Relaxed crystal structures

Ba2CuO2(BO3) (P63/m), relaxed in r2SCAN:
{"group": "P6_3/m", "cell": {"a": 5.079, "c": 12.858}, "sites": [["Ba", "4f", "1/3", "2/3", 0.5985], ["Cu", "2c", "1/3", "2/3", 0.25], ["B", "2a", 0, 0, 0.25], ["O", "4f", "1/3", "2/3", 0.1041], ["O", "6h", 0.2845, 0.0339, 0.25]]}

Ba2CuO2(BO3) (I-42m), relaxed in r2SCAN:
{"group": "I-42m", "cell": {"a": 5.74, "c": 15.05}, "sites": [["Ba", "8h", 0, 0.5, 0.1279], ["Cu", "2a", 0, 0, 0], ["Cu", "2b", 0, 0, 0.5], ["B", "4e", 0, 0, 0.2779], ["O", "4e", 0, 0, 0.3724], ["O", "8i", 0.1492, 0.1492, 0.2372], ["O", "8i", 0.2304, 0.2304, -0.0025]]}

Ba2CuO2(BO3) (P21/m), relaxed in r2SCAN:
{"group": "P2_1/m", "cell": {"a": 5.826, "b": 5.352, "c": 9.129, "beta": 104.13}, "sites": [["Ba", "2e", 0.1197, 0.25, 0.2101], ["Ba", "2e", 0.2928, 0.25, 0.6471], ["Cu", "2e", 0.5061, 0.25, 0.003], ["B", "2e", 0.7387, 0.25, 0.5059], ["O", "2e", 0.5085, 0.25, 0.4193], ["O", "2e", 0.7988, 0.25, 0.6617], ["O", "2e", 0.9117, 0.25, 0.424], ["O", "4f", 0.2849, 0.0055, 0.9546]]}

Ba2CuO2(BO3) (C2/m), relaxed in r2SCAN:
{"group": "C2/m", "cell": {"a": 9.254, "b": 5.436, "c": 11.868, "beta": 98.07}, "sites": [["Ba", "4i", 0.7868, 0, 0.2112], ["Ba", "4i", 0.1556, 0, 0.4309], ["Cu", "2a", 0, 0, 0], ["Cu", "2b", 0, 0.5, 0], ["B", "4i", 0.4801, 0, 0.3727], ["O", "4i", 0.6297, 0, 0.3777], ["O", "8j", 0.4046, 0.2196, 0.3721], ["O", "8j", 0.0227, 0.2492, 0.1034]]}

Ba2CuO2(BO3) (P2/m), relaxed in r2SCAN:
{"group": "P2/m", "cell": {"a": 9.565, "b": 5.413, "c": 11.313, "beta": 98.22}, "sites": [["Ba", "2m", 0.797, 0, 0.1987], ["Ba", "2n", 0.2722, 0.5, 0.1991], ["Ba", "2m", 0.1522, 0, 0.428], ["Ba", "2n", 0.6541, 0.5, 0.43], ["Cu", "1a", 0, 0, 0], ["Cu", "1b", 0, 0.5, 0], ["Cu", "1d", 0.5, 0, 0], ["Cu", "1e", 0.5, 0.5, 0], ["B", "2m", 0.4764, 0, 0.3645], ["B", "2n", 0.9775, 0.5, 0.3722], ["O", "2m", 0.6203, 0, 0.3594], ["O", "2n", 0.1227, 0.5, 0.3751], ["O", "4o", 0.4042, 0.2211, 0.3678], ["O", "4o", 0.9044, 0.7205, 0.3726], ["O", "4o", 0.0221, 0.2488, 0.1085], ["O", "4o", 0.6275, 0.2505, 0.0022]]}

Ba2CuO2(BO3) (P21), relaxed in r2SCAN:
{"group": "P2_1", "cell": {"a": 6.548, "b": 5.295, "c": 8.079, "beta": 92.77}, "sites": [["Ba", "2a", 0.4841, 0.7549, 0.1757], ["Ba", "2a", 0.8477, 0.25, 0.3786], ["Cu", "2a", 0.0038, 0.2642, -0.0033], ["B", "2a", 0.317, 0.1853, 0.3824], ["O", "2a", 0.4634, 0.2722, 0.2795], ["O", "2a", 0.2732, 0.2992, 0.531], ["O", "2a", 0.2014, -0.0266, 0.3358], ["O", "2a", 0.1599, 0.0081, 0.9227], ["O", "2a", 0.182, 0.5191, 0.9595]]}

Ba2CuO2(BO3) (Pnma), no spin, relaxed in r2SCAN:
{"group": "Pnma", "cell": {"a": 16.125, "b": 5.441, "c": 6.552}, "sites": [["Ba", "4c", 0.0731, 0.25, 0.5522], ["Ba", "4c", 0.1906, 0.75, 0.146], ["Cu", "4c", -0.0001, 0.25, 0.0051], ["B", "4c", 0.1606, 0.75, 0.6754], ["O", "4c", 0.1068, 0.75, 0.5101], ["O", "8d", 0.1864, 0.5304, 0.7594], ["O", "8d", 0.0331, -0.0021, 0.1665]]}

Ba2CuO2(BO3) (C2/m), relaxed in r2SCAN:
{"group": "C2/m", "cell": {"a": 12.851, "b": 5.423, "c": 10.518, "beta": 127.11}, "sites": [["Ba", "4i", 0.1155, 0, 0.362], ["Ba", "4i", 0.3045, 0, 0.156], ["Cu", "2a", 0, 0, 0], ["Cu", "2b", 0, 0.5, 0], ["B", "4i", 0.2014, 0, 0.697], ["O", "4i", 0.1525, 0, 0.7834], ["O", "8j", 0.0555, 0.2491, 0.9388], ["O", "8j", 0.2218, 0.2203, 0.6482]]}

Ba2CuO2(BO3) (P21/m), no spin, relaxed in r2SCAN:
{"group": "P2_1/m", "cell": {"a": 6.643, "b": 5.465, "c": 7.973, "beta": 91.32}, "sites": [["Ba", "2e", 0.0574, 0.25, 0.1509], ["Ba", "2e", 0.3425, 0.25, 0.6209], ["Cu", "2e", 0.5047, 0.25, 0.0009], ["B", "2e", 0.811, 0.25, 0.682], ["O", "2e", 0.9843, 0.25, 0.7818], ["O", "4f", 0.2775, 0.5318, 0.3664], ["O", "4f", 0.3319, 0.0024, 0.937]]}

Ba2CuO2(BO3) (C2/m), relaxed in r2SCAN:
{"group": "I2/m", "cell": {"a": 9.582, "b": 5.412, "c": 22.569, "beta": 98.12}, "sites": [["Ba", "4i", 0.7984, 0, 0.1003], ["Ba", "4i", 0.7705, 0, 0.5985], ["Ba", "4i", 0.1554, 0, 0.2144], ["Ba", "4i", 0.15, 0, 0.7133], ["Cu", "2a", 0, 0, 0], ["Cu", "2b", 0, 0.5, 0], ["Cu", "2d", 0.5, 0, 0], ["Cu", "2c", 0.5, 0.5, 0], ["B", "4i", 0.4747, 0, 0.1791], ["B", "4i", 0.4784, 0, 0.689], ["O", "4i", 0.6184, 0, 0.1768], ["O", "4i", 0.6231, 0, 0.6895], ["O", "8j", 0.4027, 0.2211, 0.1807], ["O", "8j", 0.9054, 0.7206, 0.1894], ["O", "8j", 0.0204, 0.2489, 0.0544], ["O", "8j", 0.6278, 0.2505, 0.0025]]}

Ba2CuO2(BO3) (C2/m), relaxed in r2SCAN:
{"group": "C2/m", "cell": {"a": 13.117, "b": 5.475, "c": 15.973, "beta": 90.63}, "sites": [["Ba", "4i", 0.0946, 0, 0.2783], ["Ba", "4i", 0.136, 0, 0.5251], ["Ba", "4i", 0.3122, 0, 0.9031], ["Ba", "4i", 0.401, 0, 0.3075], ["Cu", "4i", 0.0606, 0, 0.9041], ["Cu", "4i", 0.4327, 0, 0.097], ["B", "4i", 0.2081, 0, 0.7343], ["B", "4i", 0.4085, 0, 0.5591], ["O", "4i", 0.1184, 0, 0.6875], ["O", "4i", 0.3392, 0, 0.4916], ["O", "8j", 0.005, 0.2564, 0.1481], ["O", "8j", 0.0567, 0.2828, 0.407], ["O", "8j", 0.1336, 0.2461, 0.9536], ["O", "8j", 0.2512, 0.2183, 0.759]]}

BaCu2O4 (P4/mnc), no spin, relaxed in r2SCAN:
{"group": "P4/mnc", "cell": {"a": 6.442, "c": 5.318}, "sites": [["Ba", "2a", 0, 0, 0], ["Cu", "4c", 0, 0.5, 0], ["O", "8g", 0.1354, 0.6354, 0.25]]}

Ba3(BO3)2 (R-3m), no spin, relaxed in r2SCAN:
{"group": "R-3m", "cell": {"a": 5.526, "c": 20.273}, "sites": [["Ba", "3a", 0, 0, 0], ["Ba", "6c", 0, 0, 0.2043], ["B", "6c", 0, 0, 0.4289], ["O", "18h", 0.1886, 0.3772, 0.0953]]}
